Relaxed structures from a DFT study of Ni(tmeda)Cl adsorbed on Si-terminated NiSi2(111)

They can include metastable forms and reference structures, such as a clean host or a free molecule. Learned potentials proposed many of the starting structures, and made any amorphous part.

A slab (C6ClH16N2Ni49Si96), relaxed in rev-vdW-DF2 with the first 72 atoms held:
170
Lattice="13.3188 0 0 -6.6594 11.5344 0 0 0 30" pbc="T T F"
Si 2.22 0 6
Si 8.879 0 6
Si -1.11 1.922 6
Si 5.549 1.922 6
Si 2.22 3.845 6
Si 8.879 3.845 6
Si -1.11 5.767 6
Si 5.55 5.767 6
Si -4.44 7.69 6
Si 2.22 7.69 6
Si -1.11 9.612 6
Si 5.55 9.612 6
Ni 4.44 0 6.785
Ni 11.099 0 6.785
Ni 1.11 1.922 6.785
Ni 7.769 1.922 6.785
Ni -2.22 3.845 6.785
Ni 4.44 3.845 6.785
Ni 1.11 5.767 6.785
Ni 7.769 5.767 6.785
Ni -2.22 7.69 6.785
Ni 4.44 7.69 6.785
Ni -5.549 9.612 6.785
Ni 1.11 9.612 6.785
Si 0 0 7.57
Si 6.659 0 7.57
Si 3.33 1.922 7.57
Si 9.989 1.922 7.57
Si 0 3.845 7.57
Si 6.659 3.845 7.57
Si -3.33 5.767 7.57
Si 3.33 5.767 7.57
Si 0 7.69 7.57
Si 6.659 7.69 7.57
Si -3.33 9.612 7.57
Si 3.33 9.612 7.57
Si 4.44 0 9.139
Si 11.099 0 9.139
Si 1.11 1.922 9.139
Si 7.769 1.922 9.139
Si -2.22 3.845 9.139
Si 4.44 3.845 9.139
Si 1.11 5.767 9.139
Si 7.769 5.767 9.139
Si -2.22 7.69 9.139
Si 4.44 7.69 9.139
Si -5.549 9.612 9.139
Si 1.11 9.612 9.139
Ni 0 0 9.924
Ni 6.659 0 9.924
Ni 3.33 1.922 9.924
Ni 9.989 1.922 9.924
Ni 0 3.845 9.924
Ni 6.659 3.845 9.924
Ni -3.33 5.767 9.924
Ni 3.33 5.767 9.924
Ni 0 7.69 9.924
Ni 6.659 7.69 9.924
Ni -3.33 9.612 9.924
Ni 3.33 9.612 9.924
Si 2.22 0 10.709
Si 8.879 0 10.709
Si -1.11 1.922 10.709
Si 5.549 1.922 10.709
Si 2.22 3.845 10.709
Si 8.879 3.845 10.709
Si -1.11 5.767 10.709
Si 5.55 5.767 10.709
Si -4.44 7.69 10.709
Si 2.22 7.69 10.709
Si -1.11 9.612 10.709
Si 5.55 9.612 10.709
Si 0.003 0.004 12.277
Si 6.665 0.007 12.277
Si 3.337 1.933 12.279
Si 9.987 1.934 12.273
Si 0.003 3.865 12.276
Si 6.666 3.859 12.279
Si -3.326 5.782 12.284
Si 3.34 5.792 12.274
Si 0.006 7.697 12.282
Si 6.666 7.704 12.28
Si -3.318 9.609 12.272
Si 3.333 9.617 12.284
Ni -1.117 1.934 13.041
Ni 2.232 3.877 13.036
Ni -4.426 11.52 13.035
Ni 8.882 0.005 13.067
Ni 5.554 1.931 13.059
Ni 8.884 3.857 13.071
Ni -1.107 5.777 13.077
Ni 5.557 5.78 13.069
Ni -4.44 7.704 13.086
Ni 2.218 7.691 13.089
Ni -1.103 9.62 13.073
Ni 5.552 9.62 13.075
Si 11.1 0.009 13.85
Si 1.126 1.929 13.765
Si 7.77 1.927 13.85
Si 4.438 3.853 13.84
Si 4.438 0.006 13.851
Si -2.216 3.848 13.859
Si 1.104 5.763 13.89
Si 7.771 5.776 13.865
Si -2.216 7.694 13.869
Si 4.442 7.695 13.869
Si -5.554 9.623 13.881
Si 1.112 9.614 13.866
Si 8.887 -0.001 15.447
Si -1.084 1.938 15.408
Si 5.575 1.931 15.445
Si 2.224 3.887 15.419
Si -4.429 11.505 15.415
Si 8.892 3.862 15.453
Si -1.109 5.766 15.479
Si 5.558 5.777 15.45
Si -4.442 7.721 15.474
Si 2.216 7.67 15.479
Si -1.103 9.622 15.455
Si 5.545 9.623 15.47
Ni 1.186 1.929 15.995
Ni 4.448 3.85 16.135
Ni 4.446 0.017 16.155
Ni 11.116 0.022 16.161
Ni 7.781 1.93 16.16
Ni -2.195 3.839 16.175
Ni 1.089 5.734 16.221
Ni 7.78 5.785 16.177
Ni -2.222 7.712 16.175
Ni 4.437 7.684 16.179
Ni 1.12 9.611 16.177
Ni -5.571 9.652 16.209
Si 6.655 0.011 16.903
Si 3.316 1.937 16.873
Si 9.994 1.929 16.862
Si 6.653 3.85 16.9
Si 3.33 5.75 16.926
Si -3.311 5.765 16.907
Si 0 7.686 16.907
Si 6.659 7.71 16.908
Si -3.333 9.642 16.924
Si 3.349 9.633 16.911
Si 0.017 0.142 16.963
Si 0.033 3.688 17.035
Ni 0.684 1.84 18.358
Cl 3.107 2.012 19.039
H 11.198 1.726 19.361
H -5.299 11.009 19.441
H -1.46 3.297 19.887
H 5.592 11.315 19.904
H -3.134 10.754 20.009
C 11.794 2.231 20.134
N -0.162 1.646 20.18
H 7.254 9.81 20.497
C -5.72 10.874 20.452
C 13.012 0.209 20.576
H 0.742 3.432 20.868
H -3.585 9.312 20.974
C -3.442 10.416 21.008
H 11.295 2.111 21.115
C 0.619 2.393 21.2
H 1.595 1.915 21.335
N -4.654 11.118 21.417
H 12.596 0.176 21.602
H -2.63 10.636 21.715
H 0.074 2.385 22.164
C -5.032 10.742 22.771
H -5.296 9.662 22.851
H -5.894 11.33 23.116
H -4.195 10.942 23.454

A slab (C6ClH16N2Ni49Si96), relaxed in rev-vdW-DF2 with the first 72 atoms held:
170
Lattice="13.3188 0 0 -6.6594 11.5344 0 0 0 30" pbc="T T F"
Si 2.22 0 6
Si 8.879 0 6
Si -1.11 1.922 6
Si 5.549 1.922 6
Si 2.22 3.845 6
Si 8.879 3.845 6
Si -1.11 5.767 6
Si 5.55 5.767 6
Si -4.44 7.69 6
Si 2.22 7.69 6
Si -1.11 9.612 6
Si 5.55 9.612 6
Ni 4.44 0 6.785
Ni 11.099 0 6.785
Ni 1.11 1.922 6.785
Ni 7.769 1.922 6.785
Ni -2.22 3.845 6.785
Ni 4.44 3.845 6.785
Ni 1.11 5.767 6.785
Ni 7.769 5.767 6.785
Ni -2.22 7.69 6.785
Ni 4.44 7.69 6.785
Ni -5.549 9.612 6.785
Ni 1.11 9.612 6.785
Si 0 0 7.57
Si 6.659 0 7.57
Si 3.33 1.922 7.57
Si 9.989 1.922 7.57
Si 0 3.845 7.57
Si 6.659 3.845 7.57
Si -3.33 5.767 7.57
Si 3.33 5.767 7.57
Si 0 7.69 7.57
Si 6.659 7.69 7.57
Si -3.33 9.612 7.57
Si 3.33 9.612 7.57
Si 4.44 0 9.139
Si 11.099 0 9.139
Si 1.11 1.922 9.139
Si 7.769 1.922 9.139
Si -2.22 3.845 9.139
Si 4.44 3.845 9.139
Si 1.11 5.767 9.139
Si 7.769 5.767 9.139
Si -2.22 7.69 9.139
Si 4.44 7.69 9.139
Si -5.549 9.612 9.139
Si 1.11 9.612 9.139
Ni 0 0 9.924
Ni 6.659 0 9.924
Ni 3.33 1.922 9.924
Ni 9.989 1.922 9.924
Ni 0 3.845 9.924
Ni 6.659 3.845 9.924
Ni -3.33 5.767 9.924
Ni 3.33 5.767 9.924
Ni 0 7.69 9.924
Ni 6.659 7.69 9.924
Ni -3.33 9.612 9.924
Ni 3.33 9.612 9.924
Si 2.22 0 10.709
Si 8.879 0 10.709
Si -1.11 1.922 10.709
Si 5.549 1.922 10.709
Si 2.22 3.845 10.709
Si 8.879 3.845 10.709
Si -1.11 5.767 10.709
Si 5.55 5.767 10.709
Si -4.44 7.69 10.709
Si 2.22 7.69 10.709
Si -1.11 9.612 10.709
Si 5.55 9.612 10.709
Si 0.004 0.013 12.282
Si 6.665 0.01 12.279
Si 3.321 1.935 12.272
Si 10.005 1.932 12.277
Si 0.01 3.855 12.284
Si 6.661 3.862 12.277
Si -3.319 5.785 12.273
Si 3.338 5.776 12.28
Si 0.008 7.698 12.279
Si 6.662 7.706 12.284
Si -3.326 9.625 12.278
Si 3.344 9.613 12.273
Ni 5.53 1.937 13.034
Ni 8.893 3.864 13.04
Ni 2.242 11.528 13.039
Ni 2.224 0.009 13.074
Ni -1.103 1.933 13.078
Ni 2.231 3.856 13.085
Ni -1.102 5.774 13.071
Ni 5.555 5.779 13.073
Ni -4.438 7.704 13.068
Ni 2.226 7.696 13.069
Ni -1.105 9.622 13.059
Ni 5.551 9.631 13.088
Si 7.767 1.92 13.763
Si 7.777 5.772 13.85
Si 1.117 9.621 13.842
Si 4.446 0.01 13.852
Si 11.099 0.017 13.892
Si 1.111 1.928 13.87
Si -2.22 3.85 13.86
Si 4.45 3.854 13.88
Si 1.115 5.773 13.865
Si -2.217 7.697 13.85
Si 4.443 7.695 13.868
Si -5.549 9.62 13.866
Si 5.518 1.948 15.413
Si 8.877 3.831 15.407
Si -4.446 7.702 15.447
Si 2.225 7.695 15.45
Si -1.114 9.604 15.445
Si 2.255 11.527 15.423
Si 2.227 0.01 15.456
Si -1.113 1.94 15.48
Si 2.247 3.851 15.473
Si -1.104 5.766 15.452
Si 5.56 5.785 15.469
Si 5.536 9.645 15.479
Ni 7.734 1.87 15.991
Ni 1.111 9.619 16.137
Ni 4.453 0.006 16.157
Ni 11.082 0.052 16.224
Ni 1.13 1.933 16.176
Ni 11.079 3.843 16.176
Ni 4.483 3.864 16.208
Ni 1.117 5.769 16.177
Ni 7.778 5.758 16.16
Ni -2.22 7.694 16.16
Ni 4.438 7.713 16.176
Ni -5.553 9.624 16.177
Si -0.003 0.021 16.907
Si 6.682 0.024 16.875
Si 3.357 1.929 16.924
Si -0.013 3.848 16.908
Si -3.327 5.777 16.858
Si 3.345 5.777 16.908
Si 0.007 7.712 16.901
Si 6.669 7.681 16.909
Si -3.316 9.629 16.902
Si 3.316 9.637 16.928
Si 9.833 1.988 17.039
Si 6.773 3.774 16.963
Ni 7.89 2.329 18.357
Cl 6.878 0.14 19.043
H 9.11 4.864 19.345
H 5.485 2.869 19.426
H 10.186 3.543 19.874
H 6.903 4.859 19.895
H 4.234 1.081 19.987
C 9.277 4.105 20.121
N 8.119 3.179 20.174
C 5.564 3.3 20.439
H 4.79 4.107 20.486
C 6.92 3.987 20.566
H 9.268 1.544 20.869
C 4.083 1.507 20.989
H 3.177 2.155 20.959
H 9.409 4.607 21.099
C 8.409 2.144 21.2
H 7.528 1.509 21.337
N 5.275 2.242 21.4
H 7.085 4.37 21.592
H 3.896 0.684 21.693
H 8.66 2.633 22.16
C 5.121 2.75 22.756
H 4.294 3.492 22.837
H 6.046 3.23 23.103
H 4.901 1.915 23.436

A slab (C6ClH16N2Ni49Si96), relaxed in rev-vdW-DF2 with the first 72 atoms held:
170
Lattice="13.3188 0 0 -6.6594 11.5344 0 0 0 30" pbc="T T F"
Si 2.22 0 6
Si 8.879 0 6
Si -1.11 1.922 6
Si 5.549 1.922 6
Si 2.22 3.845 6
Si 8.879 3.845 6
Si -1.11 5.767 6
Si 5.55 5.767 6
Si -4.44 7.69 6
Si 2.22 7.69 6
Si -1.11 9.612 6
Si 5.55 9.612 6
Ni 4.44 0 6.785
Ni 11.099 0 6.785
Ni 1.11 1.922 6.785
Ni 7.769 1.922 6.785
Ni -2.22 3.845 6.785
Ni 4.44 3.845 6.785
Ni 1.11 5.767 6.785
Ni 7.769 5.767 6.785
Ni -2.22 7.69 6.785
Ni 4.44 7.69 6.785
Ni -5.549 9.612 6.785
Ni 1.11 9.612 6.785
Si 0 0 7.57
Si 6.659 0 7.57
Si 3.33 1.922 7.57
Si 9.989 1.922 7.57
Si 0 3.845 7.57
Si 6.659 3.845 7.57
Si -3.33 5.767 7.57
Si 3.33 5.767 7.57
Si 0 7.69 7.57
Si 6.659 7.69 7.57
Si -3.33 9.612 7.57
Si 3.33 9.612 7.57
Si 4.44 0 9.139
Si 11.099 0 9.139
Si 1.11 1.922 9.139
Si 7.769 1.922 9.139
Si -2.22 3.845 9.139
Si 4.44 3.845 9.139
Si 1.11 5.767 9.139
Si 7.769 5.767 9.139
Si -2.22 7.69 9.139
Si 4.44 7.69 9.139
Si -5.549 9.612 9.139
Si 1.11 9.612 9.139
Ni 0 0 9.924
Ni 6.659 0 9.924
Ni 3.33 1.922 9.924
Ni 9.989 1.922 9.924
Ni 0 3.845 9.924
Ni 6.659 3.845 9.924
Ni -3.33 5.767 9.924
Ni 3.33 5.767 9.924
Ni 0 7.69 9.924
Ni 6.659 7.69 9.924
Ni -3.33 9.612 9.924
Ni 3.33 9.612 9.924
Si 2.22 0 10.709
Si 8.879 0 10.709
Si -1.11 1.922 10.709
Si 5.549 1.922 10.709
Si 2.22 3.845 10.709
Si 8.879 3.845 10.709
Si -1.11 5.767 10.709
Si 5.55 5.767 10.709
Si -4.44 7.69 10.709
Si 2.22 7.69 10.709
Si -1.11 9.612 10.709
Si 5.55 9.612 10.709
Si -0.002 0.01 12.273
Si 6.665 0.009 12.28
Si 3.333 1.941 12.277
Si 9.995 1.935 12.278
Si 0.004 3.859 12.284
Si 6.67 3.867 12.274
Si -3.323 5.779 12.28
Si 3.335 5.774 12.281
Si 0.01 7.687 12.273
Si 6.663 7.694 12.284
Si -3.326 9.615 12.277
Si 3.334 9.619 12.277
Ni 2.214 0.01 13.04
Ni 5.561 1.952 13.039
Ni -1.099 9.598 13.04
Ni 8.883 0.008 13.059
Ni -1.106 1.934 13.069
Ni 2.223 3.854 13.076
Ni 8.886 3.854 13.07
Ni -1.111 5.781 13.087
Ni 5.548 5.769 13.088
Ni -4.435 7.694 13.073
Ni 2.226 7.697 13.072
Ni 5.551 9.616 13.065
Si 4.453 0.005 13.775
Si 7.767 1.928 13.845
Si -5.546 9.619 13.843
Si 1.107 9.617 13.85
Si 11.099 0.004 13.85
Si 1.113 1.924 13.855
Si 4.434 3.84 13.888
Si -2.219 3.852 13.866
Si 1.113 5.771 13.868
Si 7.773 5.771 13.868
Si -2.224 7.7 13.887
Si 4.441 7.692 13.864
Si 2.247 0.009 15.41
Si 8.905 0.008 15.446
Si 5.554 1.962 15.423
Si -1.103 9.584 15.424
Si 5.559 9.613 15.446
Si -1.099 1.94 15.451
Si 2.22 3.848 15.476
Si 8.886 3.852 15.451
Si 5.545 5.748 15.476
Si -1.112 5.799 15.476
Si -4.437 7.702 15.47
Si 2.227 7.699 15.453
Ni 4.511 0.005 16.009
Ni 7.777 1.924 16.142
Ni -5.526 9.632 16.146
Ni 11.112 0.007 16.161
Ni 1.131 1.92 16.168
Ni 4.419 3.815 16.219
Ni -2.211 3.861 16.178
Ni 1.108 5.79 16.176
Ni 7.767 5.761 16.176
Ni -2.238 7.729 16.218
Ni 4.449 7.689 16.175
Ni 1.118 9.627 16.151
Si 0.011 0.007 16.863
Si 6.647 0.009 16.877
Si 9.984 1.927 16.9
Si 0.018 3.842 16.909
Si 6.659 3.828 16.928
Si -3.331 5.785 16.908
Si 3.33 5.765 16.909
Si 0 7.721 16.928
Si 6.679 7.71 16.895
Si 3.326 9.622 16.904
Si 3.35 1.782 17.007
Si -3.302 9.754 17.005
Ni -2.721 11.531 18.364
Cl 6.442 0.024 19.049
H -4.899 9.675 19.25
H 6.789 10.274 19.544
H 1.29 0.727 19.571
C -5.525 10.156 20.019
H 3.017 2.24 20.135
H 8.489 7.611 20.139
N 3.187 0.128 20.229
H 6.701 7.681 20.163
C 1.694 0.01 20.302
H 4.628 1.639 20.62
C 3.547 1.482 20.724
H -3.023 9.644 20.731
C 7.62 7.881 20.76
C -2.827 10.654 21.108
H -1.746 10.833 21.123
N 7.721 9.274 21.181
H 1.381 0.344 21.31
H 7.605 7.227 21.643
H 5.627 9.511 21.553
H 3.264 1.583 21.789
C 6.613 9.621 22.061
H -3.232 10.728 22.133
H 6.701 10.66 22.408
H 6.622 8.968 22.944

A slab (C6ClH16N2Ni49Si96), relaxed in rev-vdW-DF2 with the first 72 atoms held:
170
Lattice="13.3188 0 0 -6.6594 11.5344 0 0 0 30" pbc="T T F"
Si 2.22 0 6
Si 8.879 0 6
Si -1.11 1.922 6
Si 5.549 1.922 6
Si 2.22 3.845 6
Si 8.879 3.845 6
Si -1.11 5.767 6
Si 5.55 5.767 6
Si -4.44 7.69 6
Si 2.22 7.69 6
Si -1.11 9.612 6
Si 5.55 9.612 6
Ni 4.44 0 6.785
Ni 11.099 0 6.785
Ni 1.11 1.922 6.785
Ni 7.769 1.922 6.785
Ni -2.22 3.845 6.785
Ni 4.44 3.845 6.785
Ni 1.11 5.767 6.785
Ni 7.769 5.767 6.785
Ni -2.22 7.69 6.785
Ni 4.44 7.69 6.785
Ni -5.549 9.612 6.785
Ni 1.11 9.612 6.785
Si 0 0 7.57
Si 6.659 0 7.57
Si 3.33 1.922 7.57
Si 9.989 1.922 7.57
Si 0 3.845 7.57
Si 6.659 3.845 7.57
Si -3.33 5.767 7.57
Si 3.33 5.767 7.57
Si 0 7.69 7.57
Si 6.659 7.69 7.57
Si -3.33 9.612 7.57
Si 3.33 9.612 7.57
Si 4.44 0 9.139
Si 11.099 0 9.139
Si 1.11 1.922 9.139
Si 7.769 1.922 9.139
Si -2.22 3.845 9.139
Si 4.44 3.845 9.139
Si 1.11 5.767 9.139
Si 7.769 5.767 9.139
Si -2.22 7.69 9.139
Si 4.44 7.69 9.139
Si -5.549 9.612 9.139
Si 1.11 9.612 9.139
Ni 0 0 9.924
Ni 6.659 0 9.924
Ni 3.33 1.922 9.924
Ni 9.989 1.922 9.924
Ni 0 3.845 9.924
Ni 6.659 3.845 9.924
Ni -3.33 5.767 9.924
Ni 3.33 5.767 9.924
Ni 0 7.69 9.924
Ni 6.659 7.69 9.924
Ni -3.33 9.612 9.924
Ni 3.33 9.612 9.924
Si 2.22 0 10.709
Si 8.879 0 10.709
Si -1.11 1.922 10.709
Si 5.549 1.922 10.709
Si 2.22 3.845 10.709
Si 8.879 3.845 10.709
Si -1.11 5.767 10.709
Si 5.55 5.767 10.709
Si -4.44 7.69 10.709
Si 2.22 7.69 10.709
Si -1.11 9.612 10.709
Si 5.55 9.612 10.709
Si 0.007 0.015 12.279
Si 6.662 0.021 12.277
Si 3.334 1.938 12.284
Si 10 1.947 12.274
Si 0.007 3.86 12.28
Si 6.665 3.853 12.282
Si -3.326 5.772 12.284
Si 3.342 5.765 12.272
Si 0.003 7.694 12.277
Si 6.665 7.698 12.277
Si -3.331 9.624 12.273
Si 3.337 9.623 12.279
Ni 8.891 0.033 13.036
Ni 2.233 7.676 13.035
Ni -1.117 9.624 13.041
Ni 2.225 0.013 13.071
Ni -1.102 1.936 13.069
Ni 5.553 1.933 13.077
Ni 8.877 3.847 13.089
Ni 2.22 3.86 13.086
Ni -1.107 5.776 13.075
Ni 5.556 5.776 13.074
Ni -4.437 7.695 13.067
Ni 5.554 9.621 13.059
Si 11.098 0.009 13.84
Si -5.548 9.617 13.85
Si 1.126 9.619 13.765
Si 4.443 0.004 13.859
Si 1.111 1.932 13.865
Si 7.763 1.919 13.889
Si 4.443 3.849 13.869
Si -2.217 3.851 13.869
Si 1.106 5.779 13.882
Si 7.772 5.77 13.866
Si -2.218 7.699 13.851
Si 4.438 7.696 13.851
Si 8.884 0.043 15.419
Si -1.101 1.934 15.45
Si -4.431 7.69 15.448
Si 2.23 7.661 15.415
Si -1.083 9.628 15.409
Si 5.575 9.622 15.445
Si 2.233 0.019 15.453
Si 5.551 1.923 15.479
Si 8.876 3.827 15.479
Si 2.218 3.878 15.474
Si -1.114 5.779 15.47
Si 5.556 5.779 15.455
Ni 1.186 9.619 15.996
Ni 11.108 0.006 16.134
Ni 1.121 1.941 16.177
Ni 7.749 1.891 16.22
Ni 11.096 3.841 16.179
Ni 4.438 3.868 16.175
Ni 1.089 5.808 16.211
Ni 7.779 5.768 16.177
Ni -2.202 7.712 16.162
Ni 4.446 7.707 16.155
Ni -5.537 9.62 16.16
Ni -2.195 11.53 16.175
Si 13.312 0.007 16.9
Si 3.349 1.921 16.908
Si 9.99 1.906 16.926
Si 6.66 3.842 16.907
Si 0 3.866 16.908
Si -3.31 5.79 16.911
Si 3.326 5.799 16.925
Si 6.655 7.702 16.903
Si -3.324 9.62 16.863
Si 3.317 9.628 16.871
Si 0.018 7.834 16.967
Si 0.033 11.38 17.032
Ni 0.683 9.537 18.358
Cl 3.11 9.709 19.037
H -2.12 9.43 19.365
H 1.361 7.185 19.457
H -1.064 7.492 19.929
H -1.463 11.008 19.877
H 3.531 6.943 20.019
C -1.525 9.943 20.134
N -0.161 9.362 20.183
H 0.604 5.996 20.531
C 0.946 7.06 20.472
C -0.302 7.928 20.593
H 0.74 11.157 20.85
H 3.089 5.51 21.001
C 3.228 6.615 21.023
H -2.022 9.83 21.116
C 0.621 10.121 21.194
H 1.599 9.649 21.33
N 2.016 7.317 21.429
H -0.714 7.904 21.621
H 4.043 6.846 21.725
H 0.079 10.121 22.158
C 1.645 6.956 22.79
H 1.385 5.877 22.883
H 0.783 7.546 23.132
H 2.485 7.167 23.466

A slab (C6ClH16N2Ni49Si96), relaxed in rev-vdW-DF2 with the first 72 atoms held:
170
Lattice="13.3188 0 0 -6.6594 11.5344 0 0 0 30" pbc="T T F"
Si 2.22 0 6
Si 8.879 0 6
Si -1.11 1.922 6
Si 5.549 1.922 6
Si 2.22 3.845 6
Si 8.879 3.845 6
Si -1.11 5.767 6
Si 5.55 5.767 6
Si -4.44 7.69 6
Si 2.22 7.69 6
Si -1.11 9.612 6
Si 5.55 9.612 6
Ni 4.44 0 6.785
Ni 11.099 0 6.785
Ni 1.11 1.922 6.785
Ni 7.769 1.922 6.785
Ni -2.22 3.845 6.785
Ni 4.44 3.845 6.785
Ni 1.11 5.767 6.785
Ni 7.769 5.767 6.785
Ni -2.22 7.69 6.785
Ni 4.44 7.69 6.785
Ni -5.549 9.612 6.785
Ni 1.11 9.612 6.785
Si 0 0 7.57
Si 6.659 0 7.57
Si 3.33 1.922 7.57
Si 9.989 1.922 7.57
Si 0 3.845 7.57
Si 6.659 3.845 7.57
Si -3.33 5.767 7.57
Si 3.33 5.767 7.57
Si 0 7.69 7.57
Si 6.659 7.69 7.57
Si -3.33 9.612 7.57
Si 3.33 9.612 7.57
Si 4.44 0 9.139
Si 11.099 0 9.139
Si 1.11 1.922 9.139
Si 7.769 1.922 9.139
Si -2.22 3.845 9.139
Si 4.44 3.845 9.139
Si 1.11 5.767 9.139
Si 7.769 5.767 9.139
Si -2.22 7.69 9.139
Si 4.44 7.69 9.139
Si -5.549 9.612 9.139
Si 1.11 9.612 9.139
Ni 0 0 9.924
Ni 6.659 0 9.924
Ni 3.33 1.922 9.924
Ni 9.989 1.922 9.924
Ni 0 3.845 9.924
Ni 6.659 3.845 9.924
Ni -3.33 5.767 9.924
Ni 3.33 5.767 9.924
Ni 0 7.69 9.924
Ni 6.659 7.69 9.924
Ni -3.33 9.612 9.924
Ni 3.33 9.612 9.924
Si 2.22 0 10.709
Si 8.879 0 10.709
Si -1.11 1.922 10.709
Si 5.549 1.922 10.709
Si 2.22 3.845 10.709
Si 8.879 3.845 10.709
Si -1.11 5.767 10.709
Si 5.55 5.767 10.709
Si -4.44 7.69 10.709
Si 2.22 7.69 10.709
Si -1.11 9.612 10.709
Si 5.55 9.612 10.709
Si 6.683 0.007 12.277
Si 13.31 0.011 12.272
Si 3.334 1.938 12.275
Si 9.998 1.936 12.284
Si 0.004 3.854 12.279
Si 6.672 3.863 12.272
Si -3.326 5.781 12.283
Si 3.333 5.779 12.284
Si 0.018 7.69 12.271
Si 6.661 7.698 12.28
Si -3.326 9.618 12.277
Si 3.346 9.623 12.288
Ni 2.204 0.012 13.02
Ni 5.57 1.939 13.039
Ni -1.085 9.602 13.036
Ni 8.896 0.01 13.081
Ni -1.104 1.935 13.076
Ni 2.222 3.85 13.067
Ni 8.883 3.856 13.078
Ni -1.105 5.777 13.066
Ni 5.55 5.771 13.072
Ni -4.442 7.704 13.07
Ni 2.227 7.703 13.081
Ni 5.568 9.618 13.089
Si -2.218 11.529 13.743
Si -2.217 7.698 13.843
Si 11.114 0.004 13.886
Si 1.113 1.922 13.87
Si 7.775 1.925 13.866
Si 4.444 3.841 13.85
Si -2.215 3.851 13.861
Si 1.115 5.768 13.859
Si 7.77 5.78 13.862
Si 4.449 7.696 13.867
Si -5.534 9.627 13.905
Si 1.115 9.623 13.877
Si 2.203 0.022 15.389
Si 5.57 1.922 15.404
Si -1.107 5.783 15.448
Si -1.076 9.597 15.417
Si 8.895 0.015 15.479
Si -1.099 1.943 15.468
Si 2.212 3.859 15.454
Si 8.876 3.852 15.463
Si 5.543 5.763 15.454
Si 2.22 7.715 15.469
Si 8.871 7.702 15.462
Si 5.578 9.619 15.485
Ni -2.218 11.498 15.966
Ni -2.228 7.709 16.137
Ni 11.147 0.011 16.198
Ni 1.127 1.927 16.192
Ni 7.76 1.92 16.183
Ni 4.432 3.821 16.16
Ni -2.217 3.859 16.172
Ni 1.11 5.789 16.166
Ni 7.76 5.775 16.171
Ni 4.451 7.697 16.177
Ni -5.509 9.654 16.249
Ni 1.102 9.651 16.2
Si 3.399 1.823 16.875
Si 9.988 1.93 16.902
Si 6.65 3.844 16.907
Si 0.014 3.854 16.905
Si -3.321 5.798 16.903
Si 3.339 5.754 16.901
Si -0.006 7.711 16.921
Si 6.683 7.708 16.912
Si 3.329 9.628 16.9
Si 0.042 0.035 17.026
Si 6.53 0.034 17.011
Si -3.263 9.689 16.965
Ni 4.108 0.234 18.33
H 1.774 1.951 19.077
Cl -2.506 9.529 19.14
H 4.901 10.305 19.076
N 13.239 0.049 19.233
H 11.432 1.128 19.257
H -0.428 2.145 19.331
H 3.757 3.155 19.291
H 6.474 9.471 19.265
H -4.789 10.823 19.281
C 5.873 10.332 19.589
C 12.44 1.208 19.686
C -5.39 11.533 19.872
N 3.47 1.184 20.046
C 1.989 1.344 19.969
H 5.17 2.446 20.108
C 4.076 2.536 20.14
H 5.718 10.289 20.68
H 12.37 1.215 20.788
H 1.649 1.908 20.861
H -5.52 11.097 20.88
H 3.773 3.026 21.085
H -3.217 10.956 21.242
C 3.843 0.44 21.271
H 4.937 0.376 21.328
H 3.462 0.967 22.166
